Relaxed structures: C2/m Sc2Si2O7(110) on R-3c Ba3W2O9(11-23)

5 cells of Sc2Si2O7(110) on 1 of Ba3W2O9(11-23), with [1-1-2] along [01-1-1]; the film is strained by +1.1% and −4.7% in the plane and +1.8% along its normal. The learned potential PET-MAD placed the film on the substrate, for up to three pairs of terminations. DFT then relaxed up to 6 Å on each side of the interface, with the rest of the substrate held and the rest of the film rigid, and the same atoms of each slab alone.

The interface (36 Ba, 248 O, 40 Sc, 40 Si and 24 W atoms), relaxed in r2SCAN+rVV10:
388
Lattice="7.4355 0 0 -0.5753 16.0933 0 0 0 56" pbc="T T F"
O 3.877 14.626 6.815
O 1.088 14.012 7.686
W 2.544 15.011 7.916
O 2.795 0.661 8.031
O 3.672 3.433 8.095
O 4.86 6.156 8.29
Ba 5.936 13.717 8.355
O -0.318 11.528 8.515
O 4.727 10.418 8.912
Ba 1.237 2.838 9.225
W 4.267 4.713 9.168
O 0.395 9.067 9.241
O 7.195 0.211 9.297
O 2.369 5.433 9.399
Ba 3.358 8.235 9.479
O 3.258 14.51 9.489
W 6.401 10.197 9.634
O 5.875 3.955 9.683
Ba 1.838 12.053 9.846
Ba 4.689 1.318 9.983
Ba 7 6.663 10.019
O 5.688 8.723 10.694
O 3.372 3.56 10.818
O 0.39 14.213 10.821
O 2.017 0.727 10.933
O 4.351 5.903 10.946
W -0.159 15.944 10.947
O 6.909 11.175 11.089
O 0.88 4.427 11.455
W 2.47 5.317 11.465
O 1.944 7.062 11.534
O 6.988 1.618 11.631
O 2.905 9.931 11.56
O 4.106 12.485 11.638
O 5.44 15.367 11.601
Ba 5.589 3.981 12.588
O 4.508 1.24 12.683
Ba 0.4 9.363 12.75
W 3.611 11.142 12.727
O 6.708 6.639 12.77
O 1.713 11.994 12.836
Ba 2.697 14.683 12.75
O 0.011 15.846 13.048
Ba 6.447 13.122 13.082
W 6.114 0.565 13.203
Ba 1.824 2.372 13.231
O 3.057 5.018 13.155
Ba 4.181 7.733 13.276
O 5.177 10.406 13.254
O 6.742 1.835 14.33
O 2.722 10.131 14.319
O 3.723 12.479 14.319
O 5.044 15.319 14.32
O 0.4 4.629 14.429
W -0.087 6.376 14.443
O 1.504 7.246 14.419
O 0.222 11.036 14.927
W 1.813 11.905 14.903
O 1.326 13.652 14.918
O 2.994 0.354 15.017
O 4.117 2.962 15.026
O 5.439 5.803 15.028
O 6.44 8.151 15.028
W 3.63 1.622 16.146
Ba 2.722 5.148 16.103
O 3.939 7.838 16.072
Ba 4.986 10.553 16.07
Ba -0.118 15.929 16.103
O 1.721 2.436 16.234
O 6.137 13.223 16.171
O 0.005 6.337 16.519
Ba 6.439 3.625 16.649
W 5.531 7.151 16.606
Ba 1.269 8.937 16.649
O 2.449 11.643 16.581
O 5.222 0.935 16.68
Ba 3.6 14.313 16.682
O 2.722 0.622 17.725
O 3.723 2.97 17.725
O 5.044 5.811 17.726
O 6.167 8.419 17.736
O -0.176 11.214 17.835
W 6.773 12.961 17.849
O 0.929 13.831 17.825
O 0.222 1.527 18.333
W 1.813 2.397 18.309
O 1.326 4.144 18.323
O 2.419 6.938 18.423
O 3.542 9.547 18.432
O 4.863 12.387 18.434
O 5.864 14.736 18.434
Ba 4.986 1.044 19.476
Ba -0.118 6.42 19.509
Ba 2.147 11.733 19.509
O 3.364 14.422 19.478
O 6.137 3.715 19.577
W 3.055 8.206 19.552
O 1.145 9.021 19.64
O 6.865 12.921 19.925
O 2.449 2.134 19.987
W 4.956 13.736 20.012
Ba 3.6 4.805 20.088
O 4.647 7.519 20.086
Ba 5.864 10.209 20.055
Ba 0.693 15.522 20.055
O 2.147 7.206 21.131
O 3.148 9.555 21.131
O 4.469 12.395 21.132
O 5.592 15.004 21.142
O 7.26 1.705 21.241
O 0.929 4.322 21.232
W 6.773 3.452 21.255
O 7.082 8.111 21.739
W 1.238 8.981 21.715
O 0.751 10.728 21.73
O 3.542 0.038 21.838
O 4.863 2.879 21.84
O 5.864 5.227 21.84
O 1.844 13.523 21.829
Ba 2.212 2.183 22.79
Ba 4.476 7.652 22.814
Ba 6.738 13.013 22.907
W 2.489 14.783 22.949
O 3.407 4.978 22.951
O 0.545 15.511 23.021
O 5.547 10.283 23.104
O 6.84 3.441 23.323
O 1.919 8.723 23.355
Ba 5.865 0.775 23.494
W 5 4.252 23.493
Ba 0.767 6.007 23.501
O 4.063 14.074 23.507
Ba 3.006 11.333 23.597
O 3.118 0.047 24.456
O 4.377 2.917 24.519
O 5.616 5.554 24.608
O 0.401 10.975 24.614
O 1.588 13.786 24.592
O 6.749 8.301 24.743
W 6.3 10.043 24.739
O 0.763 1.217 24.972
W 0.673 15.581 25.105
O 6.498 14.731 25.23
O 5.343 11.863 25.331
O 4.392 9.555 25.46
O 2.525 7.079 25.662
O 1.239 4.526 25.881
Ba 3.857 14.26 26.241
O 4.98 0.687 26.352
O 3.763 4.744 26.644
O 2.817 11.467 26.599
Ba 2.489 2.239 26.831
W 2.282 5.738 26.816
O 6.496 10.129 26.776
O 1.316 15.422 26.787
Ba 5.159 7.513 26.857
Ba 0.145 12.69 26.855
W 4.541 10.978 26.958
Ba 6.376 4.431 27.074
Ba 1.494 9.115 27.26
O 7.247 2.056 27.402
W 5.795 1.158 27.837
O 0.689 6.304 27.838
O 5.076 12.418 27.859
O 4.801 2.748 28.116
O 4.398 9.663 28.241
O 3.12 6.478 28.378
O 5.952 15.665 28.395
O 1.822 3.939 29.18
O 5.908 7.527 29.384
O 0.299 13.571 29.441
O 2.418 10.973 29.527
O 4.663 0.961 29.552
O 1.301 1.283 29.608
O 6.903 11.006 29.556
O 3.374 14.448 29.604
O 5.369 4.863 29.699
O 1.821 8.374 29.749
Sc 1.674 6.304 29.772
Sc -0.135 15.59 29.948
Sc 5.732 9.427 29.97
Sc 4.42 3.138 30.087
Sc 2.416 12.804 30.237
Si 1.444 2.771 30.251
Si 5.863 6.239 30.382
Si -0.399 12.377 30.375
Si 4.021 15.67 30.43
Si 2.511 9.643 30.463
O -0.077 6.098 31.001
O 4.039 9.446 31.054
O 5.657 12.72 31.14
O 5.526 15.543 31.058
O 0.135 3.083 31.16
O 2.747 2.816 31.257
O 0.775 12.403 31.499
O 4.899 6.579 31.651
O 3.083 15.996 31.711
O 2.299 5.974 31.814
O 5.183 2.7 31.94
O 6.527 9.226 31.925
O 1.726 9.883 31.852
O 0.447 15.541 31.934
O 3.296 12.44 31.999
Si 6.691 2.91 32.522
Si 4.825 12.577 32.545
Si 3.674 6.172 32.646
Si 1.843 15.757 32.729
Si 0.485 9.377 32.75
Sc 0.404 6.013 33.031
Sc 4.67 9.236 33.096
Sc 5.989 15.679 33.094
Sc 3.434 2.776 33.179
Sc 1.59 12.339 33.294
O 7.124 1.599 33.381
O 5.255 11.259 33.385
O 6.846 4.233 33.45
O 4.007 4.808 33.464
O 0.869 7.982 33.469
O 5.018 13.89 33.48
O 3.692 7.464 33.639
O 2.125 14.41 33.572
O 2.481 0.976 33.684
O 0.612 10.574 33.853
O 1.756 5.875 34.628
O 6.049 9.088 34.638
O 3.231 9.689 34.64
O 5.092 0.012 34.652
O 4.869 2.68 34.665
O 1.979 3.222 34.676
O 6.347 6.425 34.675
O 3.063 12.35 34.7
O 0.122 12.877 34.693
O -0.099 15.546 34.656
Sc 0.981 1.435 35.093
Sc 5.328 4.654 35.093
Sc 2.239 7.873 35.093
Sc 6.585 11.091 35.093
Sc 3.496 14.31 35.093
Si 5.18 1.368 35.541
Si 2.091 4.587 35.541
Si 6.437 7.805 35.541
Si 3.348 11.024 35.541
Si 0.259 14.242 35.541
O 6.615 1.52 36.281
O 3.526 4.739 36.281
O 0.436 7.957 36.281
O 4.783 11.176 36.281
O 1.694 14.395 36.281
O 4.067 1.297 36.699
O 0.978 4.516 36.699
O 5.324 7.735 36.699
O 2.235 10.953 36.699
O 6.581 14.172 36.699
O 1.51 1.072 37.097
O 5.856 4.291 37.097
O 2.767 7.51 37.097
O -0.323 10.728 37.097
O 4.024 13.947 37.097
Si 2.941 1.222 37.843
Si -0.148 4.441 37.843
Si 4.198 7.66 37.843
Si 1.109 10.878 37.843
Si 5.455 14.097 37.843
Sc 7.14 1.155 38.288
Sc 4.05 4.373 38.288
Sc 0.961 7.592 38.288
Sc 5.307 10.81 38.288
Sc 2.218 14.029 38.288
O 3.071 2.576 38.726
O 0.208 3.132 38.725
O -0.018 5.795 38.726
O 4.555 6.351 38.725
O 4.328 9.014 38.726
O 1.465 9.569 38.725
O 1.239 12.232 38.726
O 5.812 12.788 38.725
O 5.585 15.451 38.726
O 2.722 16.007 38.725
O 1.097 0.998 39.838
O 5.669 1.556 39.839
O 5.443 4.217 39.838
O 2.58 4.775 39.839
O 2.354 7.435 39.838
O 6.926 7.994 39.839
O 6.7 10.654 39.838
O 3.837 11.212 39.839
O 3.611 13.873 39.838
O 0.748 14.431 39.839
Sc 1.604 2.978 40.275
Sc 5.95 6.196 40.275
Sc 2.861 9.415 40.275
Sc -0.228 12.633 40.275
Sc 4.118 15.852 40.275
Si 5.803 2.91 40.723
Si 2.713 6.129 40.723
Si 7.06 9.347 40.723
Si 3.97 12.566 40.723
Si 0.881 15.785 40.723
O 7.237 3.062 41.462
O 4.148 6.281 41.462
O 1.059 9.499 41.462
O 5.405 12.718 41.462
O 2.316 15.937 41.462
O 4.69 2.839 41.88
O 1.601 6.058 41.88
O 5.947 9.277 41.88
O 2.857 12.495 41.88
O -0.232 15.714 41.88
O 2.132 2.614 42.279
O 6.478 5.833 42.279
O 3.389 9.052 42.279
O 0.3 12.27 42.279
O 4.646 15.489 42.279
Si 3.564 2.764 43.025
Si 0.474 5.983 43.025
Si 4.821 9.202 43.025
Si 1.731 12.42 43.025
Si 6.078 15.639 43.025
Sc 0.327 2.697 43.469
Sc 4.673 5.915 43.469
Sc 1.584 9.134 43.469
Sc 5.93 12.353 43.469
Sc 2.841 15.571 43.469
O 6.783 0.9 43.908
O 3.92 1.456 43.907
O 3.694 4.118 43.908
O 0.831 4.674 43.907
O 0.605 7.337 43.908
O 5.177 7.893 43.907
O 4.951 10.556 43.908
O 2.088 11.111 43.907
O 1.862 13.774 43.908
O 6.434 14.33 43.907
O 6.284 3.124 44.936
O 3.195 6.343 44.936
O 0.105 9.562 44.936
O 4.452 12.78 44.936
O 1.362 15.999 44.936
O 1.66 2.552 45.084
O 6.006 5.771 45.084
O 2.917 8.99 45.084
O -0.172 12.208 45.084
O 4.174 15.427 45.084
Sc 5.328 1.337 45.437
Sc 2.238 4.555 45.437
Sc 6.585 7.774 45.437
Sc 3.495 10.992 45.437
Sc 0.406 14.211 45.437
Si 2.029 1.206 45.9
Si 6.375 4.425 45.9
Si 3.286 7.644 45.9
Si 0.197 10.863 45.9
Si 4.543 14.081 45.9
O 3.49 1.443 46.579
O 0.401 4.662 46.579
O 4.747 7.88 46.579
O 1.658 11.099 46.579
O 6.004 14.318 46.579
O 0.977 0.906 47.076
O 5.324 4.124 47.076
O 2.234 7.343 47.076
O 6.58 10.562 47.076
O 3.491 13.78 47.076
O 5.887 1.273 47.467
O 2.798 4.491 47.467
O 7.144 7.71 47.467
O 4.055 10.929 47.467
O 0.966 14.147 47.467
Si 7.34 1.203 48.273
Si 4.251 4.422 48.273
Si 1.161 7.641 48.273
Si 5.508 10.859 48.273
Si 2.418 14.078 48.273
Sc 4.123 1.215 48.465
Sc 1.033 4.434 48.465
Sc 5.38 7.652 48.465
Sc 2.29 10.871 48.465
Sc 6.637 14.09 48.465
O 0.319 2.621 48.931
O 4.665 5.84 48.931
O 1.576 9.059 48.931
O 5.922 12.277 48.931
O 2.833 15.496 48.931
O 4.09 3.08 49.173
O 1.001 6.299 49.173
O 5.347 9.517 49.173
O 2.258 12.736 49.173
O 6.604 15.954 49.173

The strained slab of C2/m Sc2Si2O7(110) alone (140 O, 40 Sc and 40 Si atoms), relaxed in r2SCAN+rVV10:
220
Lattice="7.4355 0 0 -0.5753 16.0933 0 0 0 33.6" pbc="T T F"
O 4.651 1.061 6.917
O 1.562 4.279 6.917
O 5.909 7.498 6.917
O 2.819 10.717 6.917
O -0.27 13.935 6.917
O 0.982 1.527 7.162
O 5.328 4.746 7.162
O 2.239 7.964 7.162
O 6.585 11.183 7.162
O 3.496 14.402 7.162
Sc 4.611 2.928 7.606
Sc 1.522 6.147 7.606
Sc 5.868 9.366 7.606
Sc 2.779 12.584 7.606
Sc -0.311 15.803 7.606
Si 1.399 2.942 7.819
Si 5.745 6.161 7.819
Si 2.656 9.38 7.819
Si -0.433 12.598 7.819
Si 3.913 15.817 7.819
O 2.855 2.862 8.618
O 7.202 6.08 8.618
O 4.112 9.299 8.618
O 1.023 12.518 8.618
O 5.369 15.736 8.618
O 3.426 0.026 9.022
O 0.337 3.245 9.022
O 4.683 6.464 9.022
O 1.594 9.682 9.022
O 5.94 12.901 9.022
O 5.249 2.698 9.492
O 2.16 5.917 9.492
O 6.506 9.135 9.492
O 3.417 12.354 9.492
O 0.327 15.573 9.492
Si 6.708 2.927 10.181
Si 3.618 6.145 10.181
Si 0.529 9.364 10.181
Si 4.875 12.583 10.181
Si 1.786 15.801 10.181
Sc 3.409 2.792 10.646
Sc 0.32 6.01 10.646
Sc 4.666 9.229 10.646
Sc 1.577 12.448 10.646
Sc 5.923 15.666 10.646
O 7.073 1.577 10.993
O 3.983 4.796 10.993
O 0.894 8.014 10.993
O 5.24 11.233 10.993
O 2.151 14.452 10.993
O 2.447 1.007 11.152
O 6.793 4.226 11.152
O 3.704 7.444 11.152
O 0.615 10.663 11.152
O 4.961 13.882 11.152
O 5.049 0.019 12.172
O 4.815 2.675 12.176
O 1.96 3.238 12.172
O 1.726 5.893 12.176
O 6.306 6.457 12.172
O 6.072 9.112 12.176
O 3.217 9.675 12.172
O 2.983 12.331 12.176
O 0.128 12.894 12.172
O -0.107 15.549 12.176
Sc 0.965 1.439 12.61
Sc 5.311 4.658 12.61
Sc 2.222 7.877 12.61
Sc 6.568 11.095 12.61
Sc 3.479 14.314 12.61
Si 5.164 1.372 13.059
Si 2.074 4.59 13.059
Si 6.421 7.809 13.059
Si 3.331 11.028 13.059
Si 0.242 14.246 13.059
O 6.599 1.524 13.798
O 3.509 4.743 13.798
O 0.42 7.961 13.798
O 4.766 11.18 13.798
O 1.677 14.399 13.798
O 4.051 1.301 14.216
O 0.962 4.52 14.216
O 5.308 7.739 14.216
O 2.219 10.957 14.216
O 6.565 14.176 14.216
O 1.493 1.076 14.615
O 5.839 4.295 14.615
O 2.75 7.513 14.615
O -0.339 10.732 14.615
O 4.007 13.951 14.615
Si 2.925 1.226 15.361
Si 7.271 4.445 15.361
Si 4.182 7.664 15.361
Si 1.093 10.882 15.361
Si 5.439 14.101 15.361
Sc 7.123 1.159 15.805
Sc 4.034 4.377 15.805
Sc 0.945 7.596 15.805
Sc 5.291 10.814 15.805
Sc 2.202 14.033 15.805
O 3.055 2.58 16.244
O 0.192 3.136 16.243
O -0.034 5.799 16.244
O 4.538 6.355 16.243
O 4.312 9.018 16.244
O 1.449 9.573 16.243
O 1.223 12.236 16.244
O 5.795 12.792 16.243
O 5.569 15.455 16.244
O 2.706 16.011 16.243
O 1.081 1.002 17.355
O 5.653 1.56 17.357
O 5.427 4.221 17.355
O 2.564 4.779 17.357
O 2.338 7.439 17.355
O 6.91 7.998 17.357
O 6.684 10.658 17.355
O 3.82 11.216 17.357
O 3.595 13.877 17.355
O 0.731 14.435 17.357
Sc 1.587 2.982 17.792
Sc 5.934 6.2 17.792
Sc 2.844 9.419 17.792
Sc -0.245 12.637 17.792
Sc 4.101 15.856 17.792
Si 5.786 2.914 18.24
Si 2.697 6.133 18.24
Si 7.043 9.351 18.24
Si 3.954 12.57 18.24
Si 0.865 15.789 18.24
O 7.221 3.066 18.98
O 4.132 6.285 18.98
O 1.042 9.503 18.98
O 5.389 12.722 18.98
O 2.299 15.941 18.98
O 4.673 2.844 19.397
O 1.584 6.062 19.397
O 5.93 9.281 19.397
O 2.841 12.499 19.397
O -0.248 15.718 19.397
O 2.115 2.618 19.796
O 6.462 5.837 19.796
O 3.373 9.056 19.796
O 0.283 12.274 19.796
O 4.63 15.493 19.796
Si 3.547 2.768 20.542
Si 0.458 5.987 20.542
Si 4.804 9.206 20.542
Si 1.715 12.424 20.542
Si 6.061 15.643 20.542
Sc 0.31 2.701 20.987
Sc 4.656 5.919 20.987
Sc 1.567 9.138 20.987
Sc 5.913 12.357 20.987
Sc 2.824 15.575 20.987
O 6.767 0.904 21.425
O 3.904 1.459 21.424
O 3.677 4.122 21.425
O 0.814 4.678 21.424
O 0.588 7.341 21.425
O 5.161 7.897 21.424
O 4.934 10.56 21.425
O 2.071 11.115 21.424
O 1.845 13.778 21.425
O 6.418 14.334 21.424
O 6.267 3.128 22.453
O 3.178 6.347 22.453
O 0.089 9.566 22.453
O 4.435 12.784 22.453
O 1.346 16.003 22.453
O 1.643 2.556 22.601
O 5.99 5.775 22.601
O 2.9 8.994 22.601
O -0.189 12.212 22.601
O 4.157 15.431 22.601
Sc 5.311 1.341 22.954
Sc 2.222 4.559 22.954
Sc 6.568 7.778 22.954
Sc 3.479 10.996 22.954
Sc 0.39 14.215 22.954
Si 2.012 1.21 23.418
Si 6.359 4.429 23.418
Si 3.269 7.648 23.418
Si 0.18 10.867 23.418
Si 4.526 14.085 23.418
O 3.474 1.447 24.096
O 0.384 4.666 24.096
O 4.731 7.884 24.096
O 1.641 11.103 24.096
O 5.987 14.322 24.096
O 0.961 0.91 24.594
O 5.307 4.128 24.594
O 2.218 7.347 24.594
O 6.564 10.566 24.594
O 3.475 13.784 24.594
O 5.871 1.277 24.985
O 2.782 4.495 24.985
O 7.128 7.714 24.985
O 4.039 10.933 24.985
O 0.949 14.151 24.985
Si 7.323 1.207 25.79
Si 4.234 4.426 25.79
Si 1.145 7.644 25.79
Si 5.491 10.863 25.79
Si 2.402 14.082 25.79
Sc 4.106 1.219 25.982
Sc 1.017 4.438 25.982
Sc 5.363 7.657 25.982
Sc 2.274 10.875 25.982
Sc 6.62 14.094 25.982
O 0.302 2.625 26.448
O 4.648 5.844 26.448
O 1.559 9.063 26.448
O 5.905 12.281 26.448
O 2.816 15.5 26.448
O 4.074 3.084 26.691
O 0.984 6.303 26.691
O 5.331 9.521 26.691
O 2.241 12.74 26.691
O 6.588 15.959 26.691
